Relaxed structures: Pmc21 AlInN2(100) [wurtzite (11-20)] on Fm-3m NaCl(100)

1 cell of AlInN2(100) on 2 of NaCl(100), with [010] along [001]; the film is strained by +3.4% and −3.7% in the plane and +0.6% along its normal. The learned potential PET-MAD placed the film on the substrate, for up to three pairs of terminations. DFT then relaxed up to 6 Å on each side of the interface, with the rest of the substrate held and the rest of the film rigid, and the same atoms of each slab alone.

The interface (12 Al, 14 Cl, 12 In, 24 N and 14 Na atoms), relaxed in r2SCAN+rVV10:
76
Lattice="3.9255 3.9255 0 -3.9255 3.9255 0 0 0 50.4" pbc="T T F"
Cl -1.96 1.96 6.699
Cl -1.96 5.886 6.699
Na -3.922 3.925 6.805
Na 0.003 3.925 6.805
Na -1.952 1.968 9.513
Cl -3.923 3.925 9.544
Cl 0.002 3.925 9.544
Na -1.952 5.893 9.513
Na 0 0 12.311
Cl -1.963 1.963 12.311
Cl 1.963 1.963 12.311
Na 0 3.926 12.311
Cl 0 0 15.087
Na -1.963 1.963 15.087
Na 1.963 1.963 15.087
Cl 0 3.926 15.087
Na 0 0 17.863
Cl -1.963 1.963 17.863
Cl 1.963 1.963 17.863
Na 0 3.926 17.863
Na -1.947 1.969 20.639
Cl 0.015 3.934 20.644
Na -1.975 5.867 20.639
Cl -0.015 7.829 20.644
Na 0.031 3.95 23.416
Na -0.037 7.807 23.416
Cl 1.844 1.872 23.454
Cl -1.885 2.069 23.454
N 3.185 3.776 25.607
N 0.135 4.652 25.607
Al 1.898 5.047 25.81
Al -1.136 5.939 25.811
In 0.053 3.273 27.213
In -3.287 3.857 27.213
N 1.669 1.786 27.296
N -1.8 2.241 27.296
N 3.229 3.748 28.912
N 0.161 4.612 28.911
Al 1.958 5.175 28.938
Al -1.269 5.883 28.939
N 1.68 1.778 30.574
N -1.779 2.213 30.575
In 0.073 3.284 30.575
In -3.284 3.827 30.574
N 3.215 3.736 32.229
N 0.16 4.631 32.229
Al 1.964 5.179 32.229
Al -1.284 5.88 32.229
N 1.68 1.778 33.882
N -1.779 2.213 33.883
In 0.073 3.284 33.884
In -3.284 3.827 33.883
N 3.215 3.736 35.537
N 0.16 4.631 35.538
Al 1.964 5.179 35.537
Al -1.284 5.88 35.537
N 1.68 1.778 37.191
N -1.779 2.213 37.191
In 0.073 3.284 37.192
In -3.284 3.827 37.191
N 3.215 3.736 38.845
N 0.16 4.631 38.846
Al 1.964 5.179 38.845
Al -1.284 5.88 38.845
N 1.68 1.78 40.487
N -1.795 2.22 40.486
In 0.065 3.282 40.49
In -3.295 3.839 40.491
N 3.199 3.757 42.179
N 0.15 4.634 42.179
Al 1.943 5.202 42.163
Al -1.295 5.892 42.16
N 1.632 1.806 43.736
N -1.822 2.276 43.737
In 0.065 3.139 43.692
In -3.157 3.845 43.691

The strained slab of Pmc21 AlInN2(100) [wurtzite (11-20)] alone (12 Al, 12 In and 24 N atoms), relaxed in r2SCAN+rVV10:
48
Lattice="3.9255 3.9255 0 -3.9255 3.9255 0 0 0 32" pbc="T T F"
N 3.168 3.774 6.916
N 0.132 4.665 6.917
Al 1.876 4.979 7.21
Al -1.073 5.956 7.211
In 0.042 3.263 8.525
In -3.281 3.863 8.525
N 1.671 1.784 8.64
N -1.802 2.234 8.641
N 3.24 3.74 10.241
N 0.163 4.597 10.24
Al 1.96 5.163 10.281
Al -1.262 5.875 10.282
N 1.685 1.768 11.91
N -1.773 2.202 11.911
In 0.079 3.273 11.911
In -3.279 3.817 11.91
N 3.221 3.725 13.564
N 0.165 4.621 13.565
Al 1.969 5.169 13.565
Al -1.279 5.869 13.564
N 1.685 1.768 15.218
N -1.773 2.202 15.219
In 0.079 3.273 15.219
In -3.279 3.817 15.218
N 3.221 3.725 16.872
N 0.165 4.621 16.873
Al 1.969 5.169 16.873
Al -1.279 5.869 16.872
N 1.685 1.768 18.526
N -1.773 2.202 18.527
In 0.079 3.273 18.528
In -3.279 3.817 18.527
N 3.221 3.725 20.181
N 0.165 4.621 20.182
Al 1.969 5.169 20.181
Al -1.279 5.869 20.181
N 1.685 1.769 21.823
N -1.79 2.21 21.822
In 0.07 3.272 21.826
In -3.29 3.828 21.827
N 3.204 3.747 23.515
N 0.155 4.624 23.515
Al 1.949 5.192 23.498
Al -1.289 5.881 23.496
In 0.07 3.129 25.028
In -3.151 3.835 25.027
N 1.638 1.796 25.072
N -1.816 2.265 25.073

The interface (12 Al, 14 Cl, 12 In, 24 N and 14 Na atoms), relaxed in r2SCAN+rVV10:
76
Lattice="3.9255 3.9255 0 -3.9255 3.9255 0 0 0 50.4" pbc="T T F"
Cl -1.96 1.96 6.517
Cl -1.96 5.886 6.517
Na -3.922 3.925 6.623
Na 0.003 3.925 6.623
Na -1.952 1.968 9.33
Na -1.952 5.893 9.33
Cl -3.923 3.925 9.362
Cl 0.002 3.925 9.362
Na 0 0 12.129
Cl -1.963 1.963 12.129
Cl 1.963 1.963 12.129
Na 0 3.926 12.129
Cl 0 0 14.904
Na -1.963 1.963 14.904
Na 1.963 1.963 14.904
Cl 0 3.926 14.904
Na 0 0 17.68
Cl -1.963 1.963 17.68
Cl 1.963 1.963 17.68
Na 0 3.926 17.68
Na -1.963 5.882 20.425
Na 1.961 5.879 20.425
Cl -0.002 3.919 20.486
Cl -0.003 7.844 20.486
Cl 1.92 1.949 23.181
Cl -1.966 1.989 23.183
Na -3.902 3.929 23.392
Na -0.02 3.885 23.392
N 3.523 3.841 25.755
N 0.065 4.308 25.755
In 1.951 5.23 25.784
In -1.323 5.881 25.783
N 1.143 1.881 27.321
N -1.901 2.765 27.322
Al -0.106 3.332 27.337
Al -3.352 4.013 27.337
N 3.551 3.83 29.015
N 0.079 4.275 29.017
In 1.943 5.336 29.002
In -1.425 5.884 28.999
N 1.159 1.865 30.655
N -1.896 2.761 30.656
Al -0.092 3.309 30.655
Al -3.341 4.009 30.655
N 3.549 3.833 32.309
N 0.091 4.268 32.309
In 1.942 5.339 32.31
In -1.415 5.882 32.309
N 1.159 1.865 33.963
N -1.896 2.761 33.964
Al -0.092 3.309 33.963
Al -3.341 4.009 33.963
N 3.549 3.833 35.617
N 0.091 4.268 35.617
In 1.942 5.339 35.618
In -1.415 5.882 35.617
N 1.159 1.865 37.271
N -1.896 2.761 37.272
Al -0.092 3.309 37.272
Al -3.341 4.009 37.271
N 3.549 3.833 38.925
N 0.091 4.268 38.926
In 1.942 5.339 38.926
In -1.415 5.882 38.925
Al -3.323 4.015 40.548
N 1.18 1.881 40.592
N -1.897 2.734 40.594
Al -0.099 3.305 40.552
N 3.527 3.85 42.192
N 0.062 4.306 42.192
In 1.9 5.333 42.312
In -1.42 5.937 42.309
Al -0.19 3.125 43.612
Al -3.138 4.106 43.61
N 1.1 1.922 43.909
N -1.933 2.816 43.908

The strained slab of Pmc21 AlInN2(100) [wurtzite (11-20)] alone (12 Al, 12 In and 24 N atoms), relaxed in r2SCAN+rVV10:
48
Lattice="3.9255 3.9255 0 -3.9255 3.9255 0 0 0 32" pbc="T T F"
N 3.504 3.835 6.928
N 0.066 4.322 6.929
In 1.951 5.198 6.95
In -1.298 5.875 6.948
N 1.143 1.873 8.479
N -1.898 2.759 8.479
Al -0.104 3.323 8.501
Al -3.349 4.005 8.501
N 3.557 3.819 10.181
N 0.084 4.264 10.183
In 1.949 5.325 10.163
In -1.42 5.873 10.159
N 1.167 1.852 11.818
N -1.889 2.748 11.819
Al -0.084 3.296 11.818
Al -3.333 3.996 11.818
N 3.557 3.82 13.472
N 0.099 4.255 13.472
In 1.95 5.326 13.473
In -1.407 5.869 13.472
N 1.167 1.852 15.126
N -1.889 2.748 15.127
Al -0.084 3.296 15.126
Al -3.333 3.996 15.126
N 3.557 3.82 16.78
N 0.099 4.255 16.78
In 1.95 5.326 16.781
In -1.407 5.869 16.78
N 1.167 1.852 18.434
N -1.889 2.748 18.435
Al -0.084 3.296 18.435
Al -3.333 3.996 18.434
N 3.557 3.82 20.088
N 0.099 4.255 20.089
In 1.95 5.326 20.089
In -1.407 5.869 20.088
Al -0.091 3.292 21.715
Al -3.315 4.002 21.711
N 1.188 1.867 21.755
N -1.889 2.721 21.757
N 3.535 3.837 23.355
N 0.07 4.293 23.355
In 1.907 5.32 23.474
In -1.413 5.923 23.472
Al -0.183 3.112 24.776
Al -3.13 4.092 24.773
N 1.108 1.908 25.072
N -1.925 2.803 25.071
